Relaxed surfaces of Sr5Ga6O14 (P21/c)

Miller indices refer to the conventional cell with roughly a = 8.1 Å, b = 8.2 Å, c = 10.9 Å, beta = 92.0°. A slab's termination, or an adsorbate's site, needn't be the most stable one. Unless it was free, the lattice is the bulk crystal's, which may come from another functional.

A (101) slab with H2O added as an adsorbate (24 Ga, 2 H, 57 O and 20 Sr atoms), relaxed in r2SCAN with the first 28 atoms held:
103
Lattice="8.1909 0 0 0 13.8709 0 0 0 28.7181" pbc="T T F"
O 5.927 12.387 6.857
O 4.046 1.267 7.256
O 7.325 4.903 7.424
Ga 5.923 6.006 7.527
O 4.574 4.833 7.58
Sr 4.657 10.394 7.672
Ga 4.77 13.599 7.704
Sr 5.959 2.692 7.932
O 5.723 7.738 7.87
O 1.315 6.909 7.985
O 2.172 10.004 8.246
Sr 8.157 8.75 8.345
Ga 7.118 12.45 8.328
Ga 0.632 5.316 8.454
O 1.87 3.96 8.557
O 3.648 12.511 8.727
Sr 2.188 1.586 8.804
O 6.756 10.717 8.837
O 0.651 12.807 8.935
O 6.129 0.007 9.04
Sr 3.226 7.75 8.977
Ga 3.534 4.493 9.068
Ga 2.08 11.598 9.113
O 7.659 2.595 9.682
O 4.221 2.864 9.743
O 8.17 5.565 10.222
O 3.752 5.822 10.269
O 4.63 9.462 10.294
Ga 6.286 10.288 10.587
O 7.385 8.817 10.743
Sr 7.608 0.598 10.829
Ga 7.737 3.915 10.923
O 2.517 11.337 10.95
Sr 6.022 6.709 11.058
Sr 4.299 13.143 11.225
O 1.982 0.803 11.295
O 2.062 8.346 11.327
Ga 4.869 2.885 11.462
Ga 3.274 9.728 11.546
O 6.435 11.771 11.611
O 6.091 4.233 11.795
O 5.554 1.248 12.016
Sr 2.054 5.844 12.096
Ga 0.4 8.644 12.125
O 0.72 3.589 12.305
Sr 0.812 12.155 12.335
Ga 1.964 2.222 12.449
O 3.524 3.216 12.693
O 4.493 6.941 12.904
O 8.025 7.059 12.94
O 0.389 10.061 13.232
O 3.93 9.936 13.265
O 7.651 13.858 13.484
Ga 6.021 0.846 13.811
Sr 4.847 4.9 13.927
Ga 4.482 8.318 14.053
Sr 6.274 11.061 14.081
O 1.601 1.828 14.239
O 4.915 13.249 14.179
O 2.037 12.757 14.464
Ga 0.814 0.258 14.732
O 2.283 5.281 14.653
Ga 7.371 7.311 14.651
O 6.056 2.297 14.92
O 6.125 8.658 14.851
Sr 0.204 3.784 14.957
Sr 1.859 10.151 15.158
O 6.677 5.669 15.252
Sr 3.545 2.579 15.416
O 3.356 8.101 15.489
Ga 3.6 13.096 15.481
Ga 2.105 6.748 15.704
O 0.56 7.774 15.777
O 7.858 11.123 15.938
O 0.177 0.35 16.424
O 3.65 0.627 16.633
O 3.553 11.553 16.577
O 1.903 3.196 17.048
Ga 7.807 12.539 17.047
O 4.582 4.351 17.103
Ga 6.148 5.384 17.055
Sr 6.313 1.531 17.4
Sr 7.446 9.222 17.434
O 2.383 6.366 17.521
O 7.525 4.274 17.576
O 6.155 13.027 17.657
Ga 2.882 4.613 17.819
Sr 4.157 8.182 17.836
O 6.29 6.934 17.972
O 2.069 9.589 17.975
Ga 4.946 11.777 18.101
Ga 2.371 11.382 18.18
O 5.456 10.082 18.269
Sr 1.972 0.541 18.419
O 0.819 12.258 18.4
Ga 0.632 3.295 18.477
H 1.498 9.235 18.746
O 8.16 1.758 19.007
Sr 0.331 6.345 18.983
O 3.552 12.337 19.174
O 1.833 4.414 19.381
O 0.444 8.598 19.644
H 0.296 9.193 20.382

A (101) slab with H2O added as an adsorbate (24 Ga, 2 H, 57 O and 20 Sr atoms), relaxed in r2SCAN with the first 28 atoms held:
103
Lattice="8.1909 0 0 0 13.8709 0 0 0 28.7181" pbc="T T F"
O 5.927 12.387 6.857
O 4.046 1.267 7.256
O 7.325 4.903 7.424
Ga 5.923 6.006 7.527
O 4.574 4.833 7.58
Sr 4.657 10.394 7.672
Ga 4.77 13.599 7.704
Sr 5.959 2.692 7.932
O 5.723 7.738 7.87
O 1.315 6.909 7.985
O 2.172 10.004 8.246
Sr 8.157 8.75 8.345
Ga 7.118 12.45 8.328
Ga 0.632 5.316 8.454
O 1.87 3.96 8.557
O 3.648 12.511 8.727
Sr 2.188 1.586 8.804
O 6.756 10.717 8.837
O 0.651 12.807 8.935
O 6.129 0.007 9.04
Sr 3.226 7.75 8.977
Ga 3.534 4.493 9.068
Ga 2.08 11.598 9.113
O 7.659 2.595 9.682
O 4.221 2.864 9.743
O 8.17 5.565 10.222
O 3.752 5.822 10.269
O 4.63 9.462 10.294
Ga 6.28 10.29 10.595
Sr 7.644 0.575 10.799
O 7.396 8.829 10.777
Ga 7.733 3.912 10.925
O 2.499 11.341 10.957
Sr 6.017 6.73 11.073
O 1.977 0.801 11.303
O 2.062 8.34 11.32
Sr 4.288 13.185 11.257
Ga 4.871 2.902 11.448
Ga 3.269 9.732 11.542
O 6.43 11.763 11.631
O 6.083 4.261 11.788
O 5.651 1.309 11.935
Sr 2.049 5.845 12.067
Ga 0.416 8.644 12.158
O 0.719 3.583 12.313
Sr 0.759 12.098 12.363
Ga 1.939 2.193 12.483
O 3.536 3.134 12.721
O 4.515 6.955 12.947
O 8.068 7.036 12.97
O 3.951 9.933 13.243
O 0.453 10.015 13.313
O 7.607 13.816 13.523
Ga 6.03 0.919 13.733
Sr 4.843 4.877 13.907
O 4.772 13.431 13.901
Ga 4.495 8.345 14.089
Sr 6.113 11.167 14.134
O 1.526 1.795 14.279
O 1.957 12.717 14.488
O 2.335 5.238 14.584
Ga 7.381 7.258 14.662
Ga 0.743 0.209 14.793
O 6.178 8.657 14.841
O 6.068 2.305 14.924
Sr 0.211 3.823 14.947
Sr 1.907 10.226 15.232
O 6.614 5.657 15.272
Ga 3.62 13.076 15.305
Sr 3.541 2.503 15.384
O 3.335 8.163 15.512
Ga 2.2 6.717 15.619
O 0.541 7.552 15.911
O 7.795 11.182 15.97
O 4.088 11.426 15.979
O 0.073 0.258 16.492
O 3.548 0.525 16.55
O 2.01 3.127 17.137
Ga 6.191 5.414 17.111
O 4.78 4.166 17.24
Sr 7.15 9.229 17.163
Ga 7.571 12.499 17.177
Sr 6.246 1.515 17.421
O 2.63 6.234 17.367
O 7.79 4.575 17.545
O 5.905 13.011 17.709
Ga 3.055 4.515 17.819
Ga 4.666 11.644 17.771
O 6.219 6.992 18.002
Sr 3.953 8.134 18.206
Sr 1.827 0.43 18.282
O 1.502 9.283 18.276
O 5.284 10.035 18.275
Ga 0.685 3.419 18.499
Sr 0.558 6.73 18.516
Ga 1.723 10.997 18.668
O 0.408 12.208 18.683
O 3.146 12.078 18.76
O 8.127 1.897 18.96
O 1.974 4.51 19.387
H 2.413 5.75 20.068
O 2.596 6.762 20.255
H 2.693 6.874 21.203

A (101) slab with H2O added as an adsorbate (24 Ga, 2 H, 57 O and 20 Sr atoms), relaxed in r2SCAN with the first 28 atoms held:
103
Lattice="8.1909 0 0 0 13.8709 0 0 0 28.7181" pbc="T T F"
O 5.927 12.387 6.857
O 4.046 1.267 7.256
O 7.325 4.903 7.424
Ga 5.923 6.006 7.527
O 4.574 4.833 7.58
Sr 4.657 10.394 7.672
Ga 4.77 13.599 7.704
Sr 5.959 2.692 7.932
O 5.723 7.738 7.87
O 1.315 6.909 7.985
O 2.172 10.004 8.246
Sr 8.157 8.75 8.345
Ga 7.118 12.45 8.328
Ga 0.632 5.316 8.454
O 1.87 3.96 8.557
O 3.648 12.511 8.727
Sr 2.188 1.586 8.804
O 6.756 10.717 8.837
O 0.651 12.807 8.935
O 6.129 0.007 9.04
Sr 3.226 7.75 8.977
Ga 3.534 4.493 9.068
Ga 2.08 11.598 9.113
O 7.659 2.595 9.682
O 4.221 2.864 9.743
O 8.17 5.565 10.222
O 3.752 5.822 10.269
O 4.63 9.462 10.294
Ga 6.279 10.284 10.588
O 7.375 8.808 10.736
Sr 7.627 0.597 10.818
Ga 7.741 3.914 10.909
O 2.492 11.33 10.964
Sr 6.011 6.693 11.117
O 1.988 0.78 11.334
O 2.077 8.322 11.265
Sr 4.27 13.173 11.252
Ga 4.869 2.925 11.465
Ga 3.265 9.718 11.54
O 6.407 11.744 11.645
O 5.599 1.297 11.935
O 6.128 4.23 11.865
Sr 2.092 5.828 12.083
Ga 0.431 8.634 12.076
O 0.763 3.547 12.25
Sr 0.732 12.109 12.351
Ga 1.992 2.175 12.509
O 3.533 3.19 12.726
O 8.076 7.028 12.871
O 4.453 6.873 12.97
O 0.449 9.999 13.239
O 3.881 9.837 13.282
O 7.592 0.011 13.527
Ga 5.948 0.9 13.737
O 4.771 13.353 13.915
Sr 4.771 4.85 14.075
Ga 4.471 8.254 14.121
Sr 6.084 11.123 14.133
O 1.537 1.82 14.321
O 1.953 12.709 14.441
Sr 8.182 3.781 14.615
Ga 7.44 7.329 14.558
O 2.222 5.151 14.685
Ga 0.758 0.206 14.781
O 6.162 8.649 14.804
O 5.923 2.297 14.909
Sr 1.933 10.147 15.134
O 6.738 5.718 15.158
Ga 3.59 13.066 15.312
O 3.416 7.964 15.617
Sr 3.388 2.617 15.65
Ga 2.098 6.637 15.718
O 0.619 7.766 15.721
O 7.842 11.131 15.911
O 4.027 11.403 15.997
O 0.146 0.206 16.503
O 3.479 0.513 16.558
O 4.763 4.48 16.902
Ga 6.429 5.357 16.981
Sr 7.253 9.188 17.125
Ga 7.646 12.432 17.142
O 7.697 4.018 17.186
Sr 6.368 1.476 17.355
O 2.28 6.177 17.521
O 5.961 12.922 17.65
Ga 4.711 11.561 17.753
O 2.381 3.199 17.993
O 6.543 6.873 17.979
Ga 3.338 4.761 18.055
Sr 4.104 7.938 18.085
O 5.311 9.916 18.191
Sr 1.88 0.342 18.39
Ga 0.579 3.361 18.547
O 1.601 9.146 18.561
O 0.49 12.061 18.63
Ga 1.844 10.893 18.744
O 3.249 11.992 18.841
O 8.169 1.75 18.987
Sr 0.569 6.891 18.969
O 3.877 5.694 19.577
O 0.57 4.684 19.913
H 4.64 5.338 20.037
H 0.739 4.25 20.751

A (101) slab with NH3 added as an adsorbate (24 Ga, 3 H, 1 N, 56 O and 20 Sr atoms), relaxed in r2SCAN with the first 28 atoms held:
104
Lattice="8.1909 0 0 0 13.8709 0 0 0 28.7181" pbc="T T F"
O 5.927 12.387 6.857
O 4.046 1.267 7.256
O 7.325 4.903 7.424
Ga 5.923 6.006 7.527
O 4.574 4.833 7.58
Sr 4.657 10.394 7.672
Ga 4.77 13.599 7.704
Sr 5.959 2.692 7.932
O 5.723 7.738 7.87
O 1.315 6.909 7.985
O 2.172 10.004 8.246
Sr 8.157 8.75 8.345
Ga 7.118 12.45 8.328
Ga 0.632 5.316 8.454
O 1.87 3.96 8.557
O 3.648 12.511 8.727
Sr 2.188 1.586 8.804
O 6.756 10.717 8.837
O 0.651 12.807 8.935
O 6.129 0.007 9.04
Sr 3.226 7.75 8.977
Ga 3.534 4.493 9.068
Ga 2.08 11.598 9.113
O 7.659 2.595 9.682
O 4.221 2.864 9.743
O 8.17 5.565 10.222
O 3.752 5.822 10.269
O 4.63 9.462 10.294
Ga 6.282 10.291 10.596
Sr 7.642 0.579 10.8
O 7.397 8.829 10.785
Ga 7.734 3.91 10.924
O 2.496 11.34 10.955
Sr 6.02 6.728 11.063
O 1.975 0.8 11.308
O 2.055 8.344 11.344
Sr 4.29 13.174 11.275
Ga 4.872 2.895 11.447
Ga 3.268 9.735 11.538
O 6.438 11.765 11.629
O 6.082 4.258 11.78
O 5.647 1.303 11.943
Sr 2.036 5.845 12.068
Ga 0.406 8.649 12.181
O 0.717 3.581 12.313
Sr 0.751 12.107 12.346
Ga 1.942 2.194 12.488
O 3.535 3.138 12.715
O 4.523 6.958 12.931
O 8.047 7.053 13.008
O 3.976 9.954 13.226
O 0.429 10.033 13.324
O 7.629 13.832 13.517
Ga 6.04 0.913 13.741
Sr 4.837 4.875 13.884
O 4.81 13.399 13.91
Ga 4.489 8.354 14.057
Sr 6.137 11.144 14.155
O 1.543 1.805 14.287
O 1.988 12.725 14.467
O 2.327 5.226 14.579
Ga 7.343 7.25 14.704
Ga 0.768 0.213 14.787
O 6.073 2.304 14.924
O 6.13 8.639 14.919
Sr 0.19 3.807 14.957
Sr 1.897 10.291 15.225
O 6.58 5.638 15.281
Ga 3.65 13.066 15.307
Sr 3.546 2.528 15.42
O 3.259 8.179 15.424
Ga 2.175 6.697 15.613
O 0.517 7.5 15.951
O 7.811 11.17 15.966
O 4.094 11.416 16.017
O 0.107 0.242 16.488
O 3.578 0.52 16.54
Ga 6.167 5.383 17.126
O 2.024 3.117 17.171
Ga 7.613 12.482 17.189
O 4.75 4.159 17.305
Sr 7.314 9.251 17.273
Sr 6.291 1.527 17.423
O 2.686 6.265 17.364
O 7.731 4.46 17.511
O 5.952 13.029 17.712
Sr 4.045 8.264 17.829
Ga 4.702 11.674 17.805
Ga 3.026 4.535 17.888
O 6.252 6.982 17.985
Sr 1.862 0.384 18.253
O 5.407 10.088 18.303
O 1.601 9.214 18.395
Ga 0.683 3.383 18.524
Sr 0.576 6.611 18.501
O 0.457 12.14 18.665
O 3.21 12.075 18.831
Ga 1.792 10.929 18.943
O 8.165 1.839 18.996
O 1.84 4.606 19.364
N 1.625 11.008 21.044
H 0.797 11.585 21.157
H 2.436 11.518 21.377
H 1.521 10.156 21.582

A (101) slab with NH3 added as an adsorbate (24 Ga, 3 H, 1 N, 56 O and 20 Sr atoms), relaxed in r2SCAN with the first 28 atoms held:
104
Lattice="8.1909 0 0 0 13.8709 0 0 0 28.7181" pbc="T T F"
O 5.927 12.387 6.857
O 4.046 1.267 7.256
O 7.325 4.903 7.424
Ga 5.923 6.006 7.527
O 4.574 4.833 7.58
Sr 4.657 10.394 7.672
Ga 4.77 13.599 7.704
Sr 5.959 2.692 7.932
O 5.723 7.738 7.87
O 1.315 6.909 7.985
O 2.172 10.004 8.246
Sr 8.157 8.75 8.345
Ga 7.118 12.45 8.328
Ga 0.632 5.316 8.454
O 1.87 3.96 8.557
O 3.648 12.511 8.727
Sr 2.188 1.586 8.804
O 6.756 10.717 8.837
O 0.651 12.807 8.935
O 6.129 0.007 9.04
Sr 3.226 7.75 8.977
Ga 3.534 4.493 9.068
Ga 2.08 11.598 9.113
O 7.659 2.595 9.682
O 4.221 2.864 9.743
O 8.17 5.565 10.222
O 3.752 5.822 10.269
O 4.63 9.462 10.294
Ga 6.281 10.289 10.595
Sr 7.639 0.584 10.801
O 7.394 8.824 10.77
Ga 7.737 3.911 10.925
O 2.497 11.339 10.956
Sr 6.021 6.722 11.064
O 1.978 0.804 11.302
O 2.059 8.34 11.332
Sr 4.288 13.175 11.273
Ga 4.872 2.899 11.448
Ga 3.268 9.732 11.538
O 6.428 11.759 11.633
O 6.086 4.257 11.784
O 5.641 1.303 11.945
Sr 2.05 5.843 12.079
Ga 0.406 8.641 12.159
O 0.721 3.585 12.314
Sr 0.747 12.108 12.339
Ga 1.946 2.197 12.482
O 3.536 3.149 12.715
O 4.521 6.947 12.932
O 8.05 7.044 12.981
O 3.957 9.933 13.238
O 0.423 10.029 13.297
O 7.628 13.832 13.515
Ga 6.04 0.912 13.742
Sr 4.85 4.872 13.903
O 4.81 13.399 13.922
Ga 4.498 8.337 14.066
Sr 6.136 11.138 14.153
O 1.549 1.802 14.278
O 1.985 12.719 14.456
O 2.336 5.232 14.609
Ga 7.367 7.259 14.682
Ga 0.774 0.212 14.779
O 6.075 2.304 14.925
O 6.15 8.644 14.89
Sr 0.211 3.809 14.963
Sr 1.911 10.243 15.177
O 6.615 5.646 15.275
Ga 3.636 13.068 15.311
Sr 3.548 2.522 15.411
O 3.304 8.152 15.462
Ga 2.174 6.699 15.652
O 0.54 7.563 15.908
O 7.835 11.164 15.962
O 4.066 11.417 16.024
O 0.121 0.252 16.483
O 3.567 0.521 16.549
O 2.006 3.136 17.133
Ga 6.179 5.397 17.114
Sr 7.316 9.23 17.249
Ga 7.626 12.493 17.161
O 4.743 4.186 17.261
Sr 6.283 1.525 17.417
O 2.627 6.272 17.422
O 7.737 4.489 17.543
O 5.965 13.028 17.683
Ga 4.729 11.67 17.788
Ga 3.023 4.534 17.875
Sr 4.052 8.244 17.872
O 6.246 6.99 17.978
Sr 1.865 0.418 18.29
O 1.637 9.276 18.313
O 5.411 10.079 18.262
Ga 0.683 3.374 18.504
Sr 0.535 6.606 18.632
O 0.484 12.169 18.648
Ga 1.835 10.997 18.686
O 3.237 12.097 18.824
O 8.147 1.841 18.974
O 1.897 4.509 19.392
H 1.37 5.532 21.055
N 0.787 6.337 21.308
H 0.02 5.988 21.872
H 1.329 6.944 21.911

A (101) slab with NH3 added as an adsorbate (24 Ga, 3 H, 1 N, 56 O and 20 Sr atoms), relaxed in r2SCAN with the first 28 atoms held:
104
Lattice="8.1909 0 0 0 13.8709 0 0 0 28.7181" pbc="T T F"
O 5.927 12.387 6.857
O 4.046 1.267 7.256
O 7.325 4.903 7.424
Ga 5.923 6.006 7.527
O 4.574 4.833 7.58
Sr 4.657 10.394 7.672
Ga 4.77 13.599 7.704
Sr 5.959 2.692 7.932
O 5.723 7.738 7.87
O 1.315 6.909 7.985
O 2.172 10.004 8.246
Sr 8.157 8.75 8.345
Ga 7.118 12.45 8.328
Ga 0.632 5.316 8.454
O 1.87 3.96 8.557
O 3.648 12.511 8.727
Sr 2.188 1.586 8.804
O 6.756 10.717 8.837
O 0.651 12.807 8.935
O 6.129 0.007 9.04
Sr 3.226 7.75 8.977
Ga 3.534 4.493 9.068
Ga 2.08 11.598 9.113
O 7.659 2.595 9.682
O 4.221 2.864 9.743
O 8.17 5.565 10.222
O 3.752 5.822 10.269
O 4.63 9.462 10.294
Ga 6.28 10.285 10.592
Sr 7.633 0.586 10.815
O 7.383 8.815 10.758
Ga 7.74 3.913 10.908
O 2.489 11.333 10.966
Sr 6.013 6.705 11.114
O 1.978 0.78 11.337
O 2.075 8.33 11.269
Sr 4.27 13.176 11.253
Ga 4.87 2.914 11.456
Ga 3.268 9.723 11.544
O 6.413 11.746 11.647
O 6.118 4.234 11.848
O 5.611 1.296 11.926
Sr 2.088 5.841 12.075
Ga 0.438 8.641 12.102
O 0.758 3.56 12.256
Sr 0.739 12.102 12.375
Ga 1.975 2.174 12.513
O 3.53 3.163 12.716
O 8.107 7.036 12.918
O 4.456 6.893 12.958
O 3.897 9.858 13.279
O 0.475 9.992 13.281
O 7.583 0.004 13.526
Ga 5.953 0.917 13.733
O 4.756 13.385 13.91
Sr 4.775 4.834 14.002
Ga 4.478 8.268 14.118
Sr 6.068 11.15 14.138
O 1.513 1.838 14.326
O 1.937 12.73 14.465
Sr 0.014 3.835 14.628
Ga 7.44 7.322 14.6
O 2.266 5.143 14.653
Ga 0.733 0.224 14.791
O 6.175 8.662 14.801
O 5.944 2.319 14.899
O 6.664 5.717 15.124
Sr 1.94 10.167 15.186
Ga 3.58 13.099 15.312
Sr 3.371 2.658 15.647
O 3.382 8.01 15.588
Ga 2.158 6.605 15.72
O 0.58 7.621 15.868
O 7.818 11.165 15.927
O 4.032 11.434 15.983
O 0.097 0.243 16.503
O 3.472 0.548 16.557
O 4.874 4.294 16.998
Ga 6.379 5.393 16.951
Sr 7.182 9.233 17.132
O 7.938 4.417 17.214
Ga 7.603 12.47 17.153
Sr 6.258 1.49 17.348
O 2.487 6.125 17.493
O 5.918 12.962 17.661
Ga 4.665 11.602 17.758
O 6.364 6.933 17.914
O 2.409 3.175 17.997
Ga 3.465 4.688 18.161
Sr 4.06 7.98 18.167
O 5.269 9.968 18.216
Sr 1.825 0.418 18.366
O 1.539 9.194 18.448
Ga 0.623 3.459 18.533
Sr 0.517 6.802 18.607
Ga 1.771 10.934 18.713
O 0.432 12.126 18.655
O 3.177 12.038 18.801
O 8.078 1.892 18.908
N 4.023 5.544 19.764
O 0.748 4.774 19.92
H 4.97 5.311 20.046
H 3.42 5.28 20.537
H 0.621 4.355 20.773

A (101) slab (24 Ga, 56 O and 20 Sr atoms), relaxed in r2SCAN with the first 28 atoms held:
100
Lattice="8.1909 0 0 0 13.8709 0 0 0 28.7181" pbc="T T F"
O 5.927 12.387 6.857
O 4.046 1.267 7.256
O 7.325 4.903 7.424
Ga 5.923 6.006 7.527
O 4.574 4.833 7.58
Sr 4.657 10.394 7.672
Ga 4.77 13.599 7.704
Sr 5.959 2.692 7.932
O 5.723 7.738 7.87
O 1.315 6.909 7.985
O 2.172 10.004 8.246
Sr 8.157 8.75 8.345
Ga 7.118 12.45 8.328
Ga 0.632 5.316 8.454
O 1.87 3.96 8.557
O 3.648 12.511 8.727
Sr 2.188 1.586 8.804
O 6.756 10.717 8.837
O 0.651 12.807 8.935
O 6.129 0.007 9.04
Sr 3.226 7.75 8.977
Ga 3.534 4.493 9.068
Ga 2.08 11.598 9.113
O 7.659 2.595 9.682
O 4.221 2.864 9.743
O 8.17 5.565 10.222
O 3.752 5.822 10.269
O 4.63 9.462 10.294
Ga 6.281 10.29 10.595
Sr 7.639 0.584 10.801
O 7.393 8.824 10.775
Ga 7.734 3.911 10.924
O 2.497 11.339 10.956
Sr 6.019 6.724 11.064
O 1.975 0.803 11.307
O 2.059 8.34 11.333
Sr 4.288 13.176 11.277
Ga 4.871 2.898 11.447
Ga 3.268 9.732 11.537
O 6.429 11.761 11.632
O 6.084 4.258 11.782
O 5.644 1.306 11.944
Sr 2.045 5.842 12.074
Ga 0.407 8.643 12.163
O 0.717 3.583 12.314
Sr 0.747 12.114 12.337
Ga 1.943 2.196 12.488
O 3.534 3.146 12.712
O 4.521 6.951 12.933
O 8.059 7.047 12.994
O 3.963 9.937 13.235
O 0.428 10.033 13.297
O 7.628 13.838 13.519
Ga 6.038 0.917 13.743
Sr 4.84 4.87 13.895
O 4.811 13.403 13.915
Ga 4.503 8.342 14.066
Sr 6.14 11.144 14.156
O 1.547 1.809 14.286
O 1.987 12.726 14.448
O 2.334 5.223 14.598
Ga 7.365 7.253 14.691
Ga 0.774 0.215 14.784
O 6.07 2.312 14.922
Sr 0.189 3.809 14.947
O 6.155 8.645 14.894
Sr 1.923 10.259 15.169
O 6.593 5.646 15.273
Ga 3.638 13.073 15.305
Sr 3.542 2.529 15.431
O 3.299 8.16 15.455
Ga 2.187 6.694 15.634
O 0.537 7.523 15.934
O 7.846 11.165 15.962
O 4.075 11.419 16.005
O 0.124 0.251 16.488
O 3.562 0.518 16.546
Ga 6.178 5.387 17.117
O 2.04 3.102 17.199
Sr 7.319 9.236 17.25
Ga 7.628 12.493 17.163
O 4.749 4.179 17.297
Sr 6.284 1.532 17.428
O 2.663 6.267 17.393
O 7.747 4.476 17.5
O 5.963 13.028 17.673
Ga 4.726 11.67 17.775
Ga 3.025 4.535 17.905
Sr 4.061 8.236 17.885
O 6.268 6.981 17.982
O 5.411 10.078 18.244
Sr 1.863 0.427 18.299
O 1.627 9.251 18.348
Ga 0.676 3.389 18.528
Sr 0.563 6.594 18.554
Ga 1.825 10.982 18.698
O 0.476 12.156 18.652
O 3.228 12.084 18.803
O 8.139 1.85 18.975
O 1.831 4.603 19.374
